Relaxed point defects in LiNaAl3SbTe4 (P1)

Each is one defect in a periodic cell, named by the atoms that it adds and removes. Nearby atoms may have rearranged, and its site needn't be the most stable one. Unless it was free, the lattice is the bulk crystal's, which may come from another functional.

One interstitial Te atom (Al15Li5Na5Sb5Te21, charge -3, atomic moments summing to 0.4 μB), relaxed in r2SCAN+rVV10:
51
Lattice="-8.9147 -3.1157 6.7514 -4.3518 -8.5667 -6.7615 4.1876 -8.8989 6.8062" pbc="T T T"
Na -2.89 -9.24 -2.811
Te -5.706 -9.845 -1.941
Al -1.541 -13.414 -1.413
Al -6.78 -7.522 -1.322
Te -1.148 -8.168 -0.607
Te -3.932 -13.788 -0.385
Li -1.627 -5.485 -0.349
Te -7.855 -12.819 0.375
Li -5.443 -11.426 0.412
Li -0.317 -17.003 0.554
Te -5.213 -6.387 0.554
Te -0.152 -12.299 0.708
Al -9.144 -10.448 1.107
Al -0.965 -9.801 1.397
Al -3.974 -15.65 1.49
Te -6.509 -16.266 1.793
Te -3.483 -10.124 1.825
Te -1.204 -4.317 2.055
Te -11.713 -9.972 2.164
Al -5.242 -8.24 2.496
Al -8.009 -14.273 2.655
Sb -7.006 -10.154 2.686
Al -2.715 -2.349 2.828
Al -0.352 -13.918 2.897
Na -9.496 -7.734 2.855
Sb -10.504 -14.94 3.212
Sb 0.216 -8.817 3.545
Sb -5.164 -3.08 3.481
Sb -2.829 -14.581 3.599
Na -4.346 -11.925 4.023
Na -6.628 -17.923 4.229
Na -1.37 -6.327 4.241
Te 1.152 -12.79 4.735
Te -4.186 -7.256 4.665
Te -6.833 -13.33 4.806
Al -7.625 -10.657 5.333
Al -5.289 -4.97 5.339
Te -7.997 -8.013 5.391
Al 0.028 -10.599 5.471
Te -2.383 -11.248 6.282
Te -4.927 -17.023 6.464
Te -7.549 -4.712 6.554
Li -3.859 -9.001 6.818
Li -6.348 -14.743 7.018
Te 1.429 -9.494 7.555
Te -6.252 -10.029 7.65
Al -7.645 -7.076 7.821
Al -2.249 -13.022 8.236
Te -4.678 -13.681 9.028
Al -6.137 -11.597 9.705
Te -4.978 -10.291 11.707

One interstitial Sb atom (Al15Li5Na5Sb6Te20, charge +1), loosely relaxed in r2SCAN+rVV10:
51
Lattice="-8.9147 -3.1157 6.7514 -4.3518 -8.5667 -6.7615 4.1876 -8.8989 6.8062" pbc="T T T"
Li -4.331 -8.633 -6.665
Na -2.933 -9.219 -2.598
Te -2.892 -4.19 -2.204
Te -5.702 -10.086 -2.028
Al -1.596 -13.563 -1.383
Al -6.703 -7.754 -1.401
Te -4.004 -13.991 -0.494
Te -1.213 -8.183 -0.424
Li -2.59 -5.866 -0.108
Li -5.332 -11.678 0.193
Te -5.218 -6.506 0.49
Te -8.028 -12.453 0.675
Te -0.233 -12.436 0.659
Al -3.93 -15.808 1.394
Al -9.169 -10.105 1.432
Al -1.242 -10.02 1.448
Te -1.152 -4.423 1.678
Te -6.485 -16.254 1.903
Te -11.737 -10.423 1.871
Te -3.804 -10.155 1.872
Al -7.989 -14.254 2.713
Al -0.166 -14.177 2.716
Al -5.306 -7.992 2.749
Al -2.635 -2.474 2.663
Sb -7.396 -9.665 3.343
Sb -10.467 -14.887 3.415
Sb 0.219 -9.053 3.419
Sb -5.08 -3.187 3.384
Sb -2.606 -14.872 3.462
Sb -7.813 -6.871 3.558
Na -1.088 -6.418 3.847
Na -4.012 -12.247 3.957
Na -6.529 -18.048 4.292
Te -3.766 -7.284 4.743
Te -6.664 -13.334 4.797
Al -4.85 -4.996 5.286
Al 0.097 -10.858 5.353
Al -7.712 -11.058 5.531
Te -7.324 -5.566 6.129
Te -2.283 -11.274 6.195
Te -4.856 -17.022 6.55
Li -3.641 -9.019 6.853
Li -6.496 -14.913 7.05
Te 1.5 -9.654 7.386
Te -6.354 -9.605 7.355
Al -2.181 -13.069 8.104
Al -7.482 -7.298 8.169
Te -4.831 -13.209 8.372
Al -6.317 -11.292 9.391
Na -5.813 -13.806 11.225
Te -5 -10.392 11.474

One interstitial Sb atom (Al15Li5Na5Sb6Te20, charge +3), loosely relaxed in r2SCAN+rVV10:
51
Lattice="-8.9147 -3.1157 6.7514 -4.3518 -8.5667 -6.7615 4.1876 -8.8989 6.8062" pbc="T T T"
Li -4.444 -8.633 -6.5
Na -2.742 -8.919 -3.065
Te -5.389 -9.954 -2.006
Te -2.968 -4.187 -1.993
Al -6.308 -7.599 -1.37
Al -1.654 -13.521 -1.194
Te -1.268 -8.115 -0.534
Te -8.659 -8.01 -0.267
Te -4.039 -13.965 -0.195
Li -2.598 -5.863 0.145
Li -5.404 -11.629 0.174
Te -0.185 -12.254 0.677
Te -5.249 -6.378 0.83
Te -7.994 -12.419 0.884
Te -11.555 -10.03 1.409
Al -1.337 -9.884 1.386
Al -3.811 -15.837 1.608
Al -8.913 -9.956 1.599
Te -3.903 -10.143 1.881
Te -1.204 -4.373 1.9
Te -6.428 -16.275 2.304
Al 0.004 -13.992 2.689
Al -2.529 -2.303 2.819
Al -5.307 -8.169 2.862
Al -8.07 -14.161 3.024
Sb -2.37 -14.778 3.509
Sb -0.069 -9.007 3.509
Sb -10.542 -14.843 3.636
Sb -5.079 -3.004 3.603
Sb -7.737 -8.869 3.651
Na -3.9 -12.254 3.935
Na -1.068 -6.291 4.115
Na -9.175 -6.299 4.204
Te -3.911 -6.905 4.7
Sb -6.508 -18.031 4.801
Te -6.598 -13.057 4.866
Al 0.092 -10.813 5.415
Al -7.737 -10.772 5.471
Al -5.135 -4.807 5.638
Te -2.344 -11.195 6.316
Te -7.513 -5.347 6.448
Li -3.674 -8.708 6.629
Li -6.379 -14.807 6.942
Te -6.427 -9.57 7.531
Te 1.439 -9.63 7.484
Al -2.291 -12.979 8.238
Al -7.509 -7.177 8.32
Te -4.872 -13.33 8.721
Na -3.73 -10.373 8.967
Al -6.594 -11.433 9.513
Te -5.29 -10.459 11.606

One interstitial Sb atom (Al15Li5Na5Sb6Te20, charge -1), loosely relaxed in r2SCAN+rVV10:
51
Lattice="-8.9147 -3.1157 6.7514 -4.3518 -8.5667 -6.7615 4.1876 -8.8989 6.8062" pbc="T T T"
Na -2.828 -9.008 -2.815
Te -5.571 -9.847 -1.888
Al -1.944 -13.53 -1.638
Al -6.721 -7.559 -1.368
Te -2.007 -3.814 -1.273
Te -4.245 -14.035 -0.482
Te -1.315 -8.101 -0.373
Li -5.564 -11.696 0.193
Te -0.429 -12.51 0.273
Li -2.634 -5.846 0.414
Te -8.127 -12.501 0.697
Te -5.329 -6.482 0.7
Te -11.817 -10.572 1.386
Al -1.258 -10.133 1.356
Al -4.013 -15.65 1.588
Al -9.859 -8.833 1.77
Te -3.82 -10.419 1.911
Te -6.52 -16.295 2.072
Te -1.014 -4.363 2.12
Al -0.256 -14.394 2.289
Al -8.021 -14.215 2.667
Al -5.297 -8.351 2.667
Sb 1.642 -12.677 2.834
Al -2.529 -2.317 2.852
Sb -7.628 -9.546 3.015
Sb -10.542 -14.798 3.278
Sb 0.259 -9.195 3.331
Na -8.319 -6.587 3.403
Sb -2.576 -14.611 3.537
Sb -4.921 -3.178 3.564
Na -1.172 -6.701 3.908
Na -6.737 -18.266 4.379
Na -4.06 -12.124 4.423
Te -3.908 -7.42 4.668
Te -6.829 -13.134 4.781
Al -7.867 -10.789 5.317
Al -4.845 -5.091 5.417
Al 0.579 -10.646 5.554
Te -7.36 -5.545 5.946
Te -4.991 -16.775 6.211
Te -1.869 -11.202 6.236
Li -3.555 -9.05 6.866
Li -6.529 -14.682 6.971
Te -6.397 -9.599 7.258
Te 1.625 -9.37 7.676
Al -7.451 -7.17 7.982
Al -2.007 -12.866 8.229
Te -4.615 -13.167 8.352
Al -6.325 -11.393 9.262
Te -5.262 -10.334 11.365
Li -4.8 -12.325 13.198

One interstitial Sb atom (Al15Li5Na5Sb6Te20, charge -3), loosely relaxed in r2SCAN+rVV10:
51
Lattice="-8.9147 -3.1157 6.7514 -4.3518 -8.5667 -6.7615 4.1876 -8.8989 6.8062" pbc="T T T"
Na -3.008 -9.13 -2.716
Te -5.766 -9.99 -2.078
Te -3.129 -4.329 -1.834
Al -1.644 -13.443 -1.493
Al -6.932 -7.713 -1.399
Te -4.077 -13.941 -0.624
Te -1.436 -8.207 -0.375
Li -5.429 -11.641 0.123
Li -0.487 -17.106 0.231
Te -8.068 -12.305 0.638
Te -0.33 -12.345 0.689
Te -5.577 -6.719 0.687
Li -2.787 -6.064 0.763
Te -0.895 -4.084 1.325
Al -4.018 -15.643 1.41
Al -9.219 -9.971 1.476
Al -1.45 -9.989 1.553
Te -6.567 -16.078 1.722
Te -11.858 -10.189 1.916
Te -4.016 -10.3 2.045
Al -8.068 -14.093 2.635
Al -2.591 -2.474 2.565
Al -0.231 -14.016 2.841
Na 0.104 -6.266 3.116
Al -5.239 -8.152 3.242
Sb -10.527 -14.772 3.298
Sb -5.019 -3.204 3.338
Sb -2.689 -14.758 3.493
Sb -7.849 -9.072 3.539
Te -2.98 -6.648 3.509
Sb 0.007 -9.256 3.634
Na -6.778 -18.197 3.82
Na -4.109 -12.213 4.289
Te -6.829 -13.234 4.779
Na -9.112 -6.583 4.78
Al -4.943 -5.073 5.216
Al -7.892 -10.922 5.49
Al -0.076 -10.975 5.59
Li -2.531 -8.223 5.75
Sb -5.278 -7.587 5.93
Te -5.169 -17.192 6.219
Te -7.459 -4.512 6.186
Te -2.49 -11.201 6.541
Li -6.468 -14.88 6.97
Te 1.327 -9.512 7.44
Al -7.18 -6.689 7.601
Te -6.578 -10.181 7.658
Al -2.316 -13.205 8.266
Te -4.807 -13.857 8.956
Al -6.425 -11.897 9.58
Te -5.19 -10.336 11.424

One interstitial Sb atom (Al15Li5Na5Sb6Te20, charge +2, atomic moments summing to 0.5 μB), loosely relaxed in r2SCAN+rVV10:
51
Lattice="-8.9147 -3.1157 6.7514 -4.3518 -8.5667 -6.7615 4.1876 -8.8989 6.8062" pbc="T T T"
Li -4.358 -8.622 -6.445
Na -2.812 -9.017 -2.671
Te -5.565 -9.974 -2.007
Te -3.016 -4.089 -1.939
Al -6.588 -7.651 -1.448
Al -1.581 -13.427 -1.247
Te -3.997 -13.908 -0.371
Te -1.179 -8.01 -0.401
Li -2.714 -5.839 0.142
Li -5.409 -11.659 0.154
Te -0.176 -12.259 0.737
Te -5.384 -6.493 0.701
Te -8.018 -12.328 0.792
Al -1.274 -9.865 1.433
Al -3.966 -15.687 1.542
Al -9.04 -9.924 1.607
Te -1.111 -4.301 1.716
Te -3.862 -10.166 1.788
Te -11.685 -10.128 1.877
Te -6.485 -16.134 2.171
Al -2.494 -2.305 2.683
Al -0.122 -13.955 2.822
Al -5.303 -8.228 2.792
Al -7.991 -14.1 2.866
Sb -4.921 -3.275 3.362
Sb -2.548 -14.707 3.522
Sb -0.01 -8.931 3.529
Sb -10.453 -14.778 3.564
Sb -7.726 -8.875 3.609
Na -3.927 -12.092 4.022
Na -1.114 -6.197 3.963
Na -9.179 -6.333 4.198
Te -3.848 -7.114 4.664
Te -6.62 -13.01 4.817
Sb -6.446 -19.078 5.334
Al -7.679 -10.722 5.479
Al 0.108 -10.695 5.477
Al -4.983 -4.915 5.489
Te -7.394 -5.322 6.34
Te -4.788 -16.983 6.434
Te -2.331 -11.113 6.363
Li -3.588 -8.62 6.801
Li -6.443 -14.748 6.874
Te -6.31 -9.545 7.529
Te 1.455 -9.486 7.493
Al -2.309 -13.045 8.126
Al -7.401 -7.136 8.248
Te -4.869 -13.34 8.702
Na -3.431 -10.263 9.233
Al -6.512 -11.391 9.507
Te -5.286 -10.425 11.667

One interstitial Sb atom (Al15Li5Na5Sb6Te20, charge -2, atomic moments summing to 0.5 μB), relaxed in r2SCAN+rVV10:
51
Lattice="-8.9147 -3.1157 6.7514 -4.3518 -8.5667 -6.7615 4.1876 -8.8989 6.8062" pbc="T T T"
Na -3.016 -9.092 -2.642
Te -5.772 -9.983 -2.083
Te -3.152 -4.335 -1.874
Al -1.649 -13.455 -1.475
Al -6.948 -7.715 -1.412
Te -4.093 -13.959 -0.652
Te -1.409 -8.165 -0.342
Li -5.39 -11.646 0.089
Li -0.448 -17.161 0.178
Te -0.326 -12.368 0.684
Te -8.005 -12.285 0.687
Te -5.605 -6.717 0.685
Li -2.836 -6.032 0.741
Te -0.92 -4.061 1.298
Al -4.048 -15.66 1.381
Al -9.229 -9.952 1.455
Al -1.424 -10.007 1.526
Te -6.618 -16.087 1.684
Te -11.852 -10.247 1.904
Te -3.989 -10.333 2.023
Al -2.588 -2.424 2.547
Al -8.063 -14.096 2.668
Al -0.252 -14.064 2.813
Na 0.071 -6.235 3.091
Al -5.271 -8.237 3.172
Sb -4.979 -3.204 3.341
Sb -10.528 -14.736 3.359
Sb -2.715 -14.779 3.467
Sb -7.855 -9.066 3.54
Sb -0.006 -9.228 3.613
Te -3.086 -6.674 3.577
Na -6.743 -18.205 3.793
Na -4.088 -12.231 4.293
Te -6.814 -13.229 4.803
Na -9.138 -6.588 4.803
Al -4.774 -5.023 5.276
Al -7.873 -10.917 5.495
Al -0.078 -10.97 5.562
Li -2.538 -8.286 5.755
Sb -5.425 -7.581 5.977
Te -7.333 -4.561 6.129
Te -5.184 -17.18 6.213
Te -2.482 -11.201 6.549
Li -6.468 -14.874 6.998
Te 1.342 -9.504 7.399
Te -6.56 -10.136 7.659
Al -7.223 -6.656 7.71
Al -2.32 -13.2 8.291
Te -4.814 -13.839 8.986
Al -6.406 -11.857 9.598
Te -5.155 -10.323 11.42

One interstitial Al atom (Al16Li5Na5Sb5Te20, charge +3), relaxed in r2SCAN+rVV10:
51
Lattice="-8.9147 -3.1157 6.7514 -4.3518 -8.5667 -6.7615 4.1876 -8.8989 6.8062" pbc="T T T"
Li -4.299 -8.567 -6.674
Na -2.961 -9.15 -2.554
Te -5.675 -10.145 -2.043
Te -2.939 -4.152 -1.843
Al -6.732 -7.831 -1.371
Al -1.406 -13.506 -1.29
Te -3.832 -13.898 -0.441
Te -1.175 -8.172 -0.404
Li -5.403 -11.763 0.164
Li -2.79 -6.102 0.275
Te -8.108 -12.355 0.699
Te -5.462 -6.574 0.681
Te -0.085 -12.293 0.796
Al -9.147 -10.009 1.447
Te -0.914 -4.387 1.422
Al -3.868 -15.662 1.475
Al -1.244 -9.906 1.562
Te -6.444 -16.04 1.83
Te -3.904 -10.137 1.769
Te -11.707 -10.321 1.958
Al -2.565 -2.425 2.58
Al -7.943 -14.11 2.759
Al -0.173 -14.134 2.78
Al -5.287 -8.153 2.828
Sb -4.964 -3.196 3.313
Sb -10.362 -14.764 3.582
Sb -2.57 -14.813 3.614
Sb -7.816 -8.938 3.646
Sb 0.138 -8.907 3.559
Na -6.525 -18.085 3.949
Na -3.754 -12.1 3.934
Na -1.121 -6.2 3.945
Te -6.507 -12.934 4.605
Te -3.832 -7.226 4.777
Al -4.939 -4.927 5.261
Al -9.161 -7.255 5.385
Al -7.683 -10.826 5.539
Al 0.172 -10.62 5.529
Te -4.985 -17.11 6.338
Te -2.225 -11.261 6.312
Te -7.394 -5.454 6.259
Li -6.236 -14.546 6.677
Li -3.586 -8.981 6.888
Te -6.221 -9.702 7.504
Te 1.59 -9.484 7.476
Al -2.283 -13.066 8.206
Al -7.153 -7.276 8.268
Te -4.793 -13.485 8.899
Na -6.109 -16.155 9.092
Al -6.283 -11.432 9.616
Te -4.892 -10.333 11.547

One interstitial Al atom (Al16Li5Na5Sb5Te20, charge +2, atomic moments summing to 0.4 μB), loosely relaxed in r2SCAN+rVV10:
51
Lattice="-8.9147 -3.1157 6.7514 -4.3518 -8.5667 -6.7615 4.1876 -8.8989 6.8062" pbc="T T T"
Li -4.323 -8.623 -6.681
Na -2.926 -9.102 -2.538
Te -5.669 -10.034 -1.985
Te -2.895 -4.182 -1.874
Al -6.72 -7.723 -1.363
Al -1.408 -13.481 -1.294
Te -3.824 -13.881 -0.418
Te -1.127 -8.078 -0.406
Li -5.429 -11.75 0.144
Li -2.739 -5.98 0.294
Te -8.132 -12.424 0.623
Te -5.414 -6.5 0.67
Te -0.036 -12.299 0.773
Al -9.113 -10.049 1.351
Al -3.852 -15.682 1.468
Al -1.173 -9.902 1.504
Te -3.815 -10.16 1.685
Te -6.442 -16.045 1.808
Te -1.048 -4.379 1.776
Te -11.679 -10.334 1.899
Na -10.089 -7.2 2.396
Al -7.95 -14.109 2.733
Al -5.241 -8.204 2.712
Al -2.625 -2.415 2.727
Al -0.102 -14.132 2.792
Sb -7.72 -9.017 3.435
Sb -5.058 -3.167 3.421
Sb 0.159 -8.937 3.549
Sb -10.371 -14.751 3.566
Sb -2.537 -14.772 3.564
Na -3.764 -12.068 3.92
Na -6.583 -18.023 3.992
Na -1.163 -6.305 4.093
Te -6.516 -12.956 4.6
Te -3.909 -7.284 4.747
Al -5.07 -5.018 5.27
Al -7.648 -10.768 5.448
Al 0.221 -10.669 5.512
Al -9.089 -7.765 5.574
Te -7.536 -5.547 6.185
Te -4.969 -17.053 6.328
Te -2.2 -11.232 6.295
Li -6.254 -14.549 6.687
Li -3.625 -8.982 6.894
Te -6.286 -9.613 7.496
Te 1.566 -9.532 7.528
Al -2.267 -13 8.219
Al -7.311 -7.204 8.29
Te -4.807 -13.383 8.777
Al -6.301 -11.375 9.572
Te -4.936 -10.334 11.557

Te in place of one Na atom (Al15Li5Na4Sb5Te21, charge +1), relaxed in r2SCAN+rVV10:
50
Lattice="-8.9147 -3.1157 6.7514 -4.3518 -8.5667 -6.7615 4.1876 -8.8989 6.8062" pbc="T T T"
Na -2.931 -9.038 -2.692
Te -3.174 -4.307 -2.088
Te -5.659 -9.949 -2.015
Al -1.576 -13.453 -1.398
Al -6.737 -7.651 -1.416
Te -3.981 -13.909 -0.503
Te -1.254 -8.079 -0.441
Li -5.395 -11.664 0.093
Li -2.691 -5.84 0.138
Te -0.192 -12.309 0.631
Te -5.393 -6.456 0.633
Te -8.068 -12.301 0.692
Al -9.224 -9.91 1.281
Al -3.965 -15.733 1.374
Al -1.231 -9.922 1.433
Te -11.77 -10.333 1.716
Te -6.553 -16.064 1.787
Te -3.839 -10.237 1.827
Te -1.125 -4.321 1.762
Al -0.216 -14.136 2.583
Al -8.021 -14.106 2.745
Al -5.198 -8.159 2.653
Al -2.599 -2.358 2.687
Sb -2.622 -14.793 3.425
Sb -7.611 -9.251 3.352
Sb 0.175 -8.973 3.428
Sb -5.031 -3.082 3.396
Sb -10.483 -14.747 3.455
Na -1.155 -6.352 3.903
Na -6.616 -17.983 4.056
Na -3.952 -12.2 4.06
Te -9.036 -7.166 4.615
Te -3.887 -7.232 4.7
Te -6.664 -13.14 4.785
Al -4.881 -4.888 5.277
Al 0.186 -10.74 5.363
Al -7.74 -10.871 5.477
Te -7.288 -5.403 6.229
Te -4.967 -16.931 6.311
Te -2.225 -11.205 6.257
Li -3.695 -8.979 6.824
Li -6.399 -14.711 7.036
Te -6.376 -9.582 7.403
Te 1.518 -9.551 7.404
Al -2.275 -12.946 8.212
Al -7.433 -7.202 8.191
Te -4.789 -13.362 8.755
Al -6.291 -11.368 9.444
Te -5.024 -10.264 11.455
Li -4.758 -12.078 13.446

Te in place of one Na atom (Al15Li5Na4Sb5Te21, charge +3), relaxed in r2SCAN+rVV10:
50
Lattice="-8.9147 -3.1157 6.7514 -4.3518 -8.5667 -6.7615 4.1876 -8.8989 6.8062" pbc="T T T"
Na -2.952 -9.08 -2.719
Te -3.054 -4.286 -2.073
Te -5.651 -10.019 -2.005
Al -6.711 -7.711 -1.451
Al -1.543 -13.498 -1.401
Te -3.931 -13.93 -0.5
Te -1.33 -8.121 -0.428
Li -0.062 -0.072 0.002
Li -5.414 -11.737 0.092
Li -2.678 -5.898 0.177
Te -0.171 -12.303 0.619
Te -5.343 -6.529 0.612
Te -8.1 -12.275 0.675
Al -9.242 -9.875 1.239
Al -3.902 -15.705 1.407
Al -1.279 -9.959 1.45
Te -11.747 -10.333 1.734
Te -6.495 -16 1.812
Te -3.893 -10.249 1.798
Te -1.113 -4.405 1.752
Al -0.155 -14.131 2.572
Al -8.018 -14.067 2.709
Al -5.17 -8.164 2.696
Al -2.58 -2.424 2.705
Sb -7.723 -9.029 3.371
Sb -5.034 -3.113 3.449
Sb -10.452 -14.764 3.464
Sb -2.547 -14.775 3.471
Sb 0.071 -9.014 3.5
Na -6.617 -17.979 4
Na -3.882 -12.188 3.999
Na -1.221 -6.346 3.991
Te -9.074 -6.478 4.07
Te -6.682 -12.862 4.64
Te -3.928 -7.286 4.794
Al -4.905 -4.927 5.315
Al 0.166 -10.754 5.456
Al -7.861 -10.729 5.537
Te -4.956 -16.916 6.253
Te -2.249 -11.298 6.304
Te -7.326 -5.456 6.333
Li -6.473 -14.689 6.719
Li -3.64 -9.012 6.935
Te -6.348 -9.699 7.481
Te 1.503 -9.576 7.464
Al -2.088 -13.051 8.217
Al -7.424 -7.334 8.282
Te -4.769 -13.416 8.587
Al -6.405 -11.415 9.596
Te -4.984 -10.345 11.485

Te in place of one Na atom (Al15Li5Na4Sb5Te21, charge -1), loosely relaxed in r2SCAN+rVV10:
50
Lattice="-8.9147 -3.1157 6.7514 -4.3518 -8.5667 -6.7615 4.1876 -8.8989 6.8062" pbc="T T T"
Li -4.384 -8.599 -6.642
Na -2.933 -9.041 -2.685
Te -2.644 -4.051 -2.209
Te -5.648 -10.091 -2.048
Al -6.659 -7.76 -1.444
Al -1.501 -13.4 -1.286
Te -3.901 -13.904 -0.399
Te -1.232 -8.101 -0.424
Li -2.559 -5.739 -0.083
Li -5.442 -11.711 0.156
Te -5.112 -6.699 0.508
Te -8.143 -12.385 0.63
Te -0.067 -12.275 0.721
Al -9.131 -9.921 1.272
Al -3.886 -15.74 1.48
Al -1.194 -9.913 1.49
Te -6.516 -16.035 1.796
Te -11.694 -10.258 1.784
Te -3.755 -10.411 1.893
Te -1.208 -4.49 1.933
Al -5.191 -8.35 2.633
Te -8.422 -6.158 2.603
Al -8.033 -14.062 2.729
Al -2.735 -2.526 2.748
Al -0.013 -14.027 2.794
Sb -7.688 -9.005 3.316
Sb -10.463 -14.753 3.514
Sb -2.473 -14.793 3.498
Sb -5.168 -3.323 3.461
Sb -0.075 -8.905 3.647
Na -6.726 -18.187 3.828
Na -3.89 -12.241 4.255
Na -1.439 -6.3 4.272
Te -6.718 -13.027 4.739
Te -4.132 -7.376 4.832
Al 0.245 -10.843 5.433
Al -7.755 -10.694 5.438
Al -5.247 -5.054 5.433
Te -4.95 -17.139 6.053
Te -7.686 -5.466 6.248
Te -2.057 -11.458 6.444
Li -3.678 -9.215 6.93
Li -6.154 -14.864 7.128
Te 1.5 -9.609 7.535
Te -6.535 -9.41 7.519
Te -5.032 -12.536 8.118
Al -7.577 -7.043 8.269
Al -2.308 -13.467 8.359
Al -6.627 -11.148 9.625
Te -5.094 -10.285 11.584

Te in place of one Na atom (Al15Li5Na4Sb5Te21, charge +2, atomic moments summing to 0.6 μB), relaxed in r2SCAN+rVV10:
50
Lattice="-8.9147 -3.1157 6.7514 -4.3518 -8.5667 -6.7615 4.1876 -8.8989 6.8062" pbc="T T T"
Na -2.952 -9.059 -2.705
Te -3.153 -4.3 -2.117
Te -5.659 -10.003 -2.029
Al -1.557 -13.473 -1.401
Al -6.734 -7.701 -1.446
Te -3.961 -13.932 -0.53
Te -1.299 -8.098 -0.435
Li -5.374 -11.699 0.088
Li -2.727 -5.866 0.124
Te -0.196 -12.305 0.627
Te -5.393 -6.5 0.623
Te -8.041 -12.262 0.717
Al -9.234 -9.887 1.279
Al -3.951 -15.728 1.367
Al -1.264 -9.935 1.447
Te -11.76 -10.333 1.73
Te -1.095 -4.336 1.653
Te -6.539 -16.027 1.787
Te -3.873 -10.241 1.828
Al -0.218 -14.145 2.563
Al -8.008 -14.078 2.743
Al -5.181 -8.151 2.689
Al -2.576 -2.392 2.655
Sb -2.61 -14.807 3.429
Sb -7.669 -9.128 3.39
Sb -5.004 -3.105 3.414
Sb -10.459 -14.747 3.468
Sb 0.1 -8.99 3.48
Na -1.182 -6.309 3.872
Na -6.601 -17.994 3.996
Na -3.901 -12.198 4.033
Te -9.047 -6.826 4.425
Te -6.659 -13.013 4.744
Te -3.876 -7.25 4.747
Al -4.824 -4.883 5.312
Al 0.141 -10.766 5.408
Al -7.797 -10.811 5.522
Te -4.97 -16.941 6.277
Te -2.264 -11.258 6.316
Te -7.227 -5.377 6.287
Li 4.148 -8.965 6.754
Li -6.438 -14.722 6.903
Li -3.688 -8.996 6.88
Te 1.506 -9.562 7.404
Te -6.365 -9.65 7.462
Al -2.209 -13.018 8.248
Al -7.394 -7.238 8.222
Te -4.812 -13.413 8.711
Al -6.358 -11.403 9.554
Te -4.99 -10.299 11.476

Te in place of one Na atom (Al15Li5Na4Sb5Te21, charge -2, atomic moments summing to 0.5 μB), loosely relaxed in r2SCAN+rVV10:
50
Lattice="-8.9147 -3.1157 6.7514 -4.3518 -8.5667 -6.7615 4.1876 -8.8989 6.8062" pbc="T T T"
Li -4.385 -8.533 -6.674
Na -2.92 -8.942 -2.518
Te -2.592 -4.095 -2.238
Te -5.642 -10.078 -2.029
Al -6.649 -7.75 -1.396
Al -1.508 -13.398 -1.311
Te -3.903 -13.893 -0.389
Te -1.032 -8.146 -0.369
Li -2.428 -5.805 -0.102
Li -5.451 -11.694 0.196
Te -5.043 -6.69 0.5
Te -8.177 -12.406 0.621
Te -0.083 -12.317 0.744
Al -9.087 -9.943 1.418
Al -3.913 -15.765 1.463
Al -1.191 -9.939 1.527
Te -6.55 -16.152 1.611
Te -11.691 -10.299 1.824
Te -3.771 -10.371 1.941
Te -1.285 -4.466 1.987
Al -8.074 -14.206 2.62
Al -5.278 -8.311 2.65
Te -8.324 -5.983 2.564
Al -0.03 -14.07 2.81
Al -2.782 -2.492 2.79
Sb -5.239 -3.239 3.429
Sb -2.51 -14.818 3.506
Sb -7.711 -9 3.499
Sb -10.506 -14.675 3.553
Sb 0.003 -8.929 3.642
Na -6.699 -18.041 3.906
Na -3.987 -12.271 4.253
Na -1.424 -6.366 4.291
Te -6.713 -13.364 4.634
Te -4.171 -7.315 4.816
Al 0.332 -10.866 5.413
Al -5.321 -5.001 5.394
Al -7.467 -10.909 5.491
Te -4.911 -17.181 6.169
Te -7.758 -5.418 6.244
Te -2.012 -11.469 6.325
Li -3.836 -9.377 6.877
Li -6.111 -14.909 7.229
Te 1.521 -9.611 7.54
Te -6.606 -9.22 7.58
Te -5.17 -12.379 7.776
Al -2.28 -13.394 8.257
Al -7.676 -6.923 8.334
Al -6.605 -11.091 9.505
Te -5.085 -10.276 11.519

Te in place of one Li atom (Al15Li4Na5Sb5Te21, charge +1), relaxed in r2SCAN+rVV10:
50
Lattice="-8.9147 -3.1157 6.7514 -4.3518 -8.5667 -6.7615 4.1876 -8.8989 6.8062" pbc="T T T"
Te -3.999 -9.024 -5.744
Na -3.056 -9.333 -2.387
Te -5.837 -10.058 -1.96
Te -3.044 -4.184 -2.017
Al -1.571 -13.554 -1.418
Al -6.813 -7.704 -1.407
Te -3.997 -13.914 -0.505
Te -1.175 -8.123 -0.451
Li -2.715 -5.929 0.079
Li -5.394 -11.703 0.178
Te -0.176 -12.397 0.635
Te -5.408 -6.523 0.603
Te -8.042 -12.339 0.697
Al -3.966 -15.719 1.378
Al -1.185 -9.959 1.412
Al -8.902 -9.861 1.385
Te -1.146 -4.365 1.699
Te -3.791 -10.226 1.791
Te -6.523 -16.109 1.88
Te -11.337 -10.206 2.425
Al -7.997 -14.12 2.742
Al -0.152 -14.065 2.73
Al -5.224 -8.217 2.698
Al -2.674 -2.442 2.673
Sb -2.554 -14.868 3.418
Sb 0.143 -8.987 3.427
Sb -5.122 -3.111 3.373
Sb -10.446 -14.815 3.459
Sb -7.656 -8.892 3.483
Na -1.175 -6.356 3.901
Na -3.867 -12.234 3.983
Na -9.276 -6.36 3.95
Na -6.802 -18.076 4.092
Te -6.631 -13.056 4.705
Te -3.906 -7.201 4.735
Al 0.083 -10.764 5.343
Al -4.886 -4.847 5.301
Al -7.71 -10.764 5.36
Te -7.324 -5.554 6.178
Te -5.049 -17.023 6.293
Te -2.304 -11.178 6.283
Li -6.451 -14.734 6.861
Li -3.712 -8.917 6.872
Te -6.361 -9.615 7.413
Te 1.369 -9.604 7.429
Al -2.275 -13.02 8.154
Al -7.437 -7.285 8.23
Te -4.852 -13.337 8.552
Al -6.331 -11.36 9.467
Te -5.147 -10.429 11.563
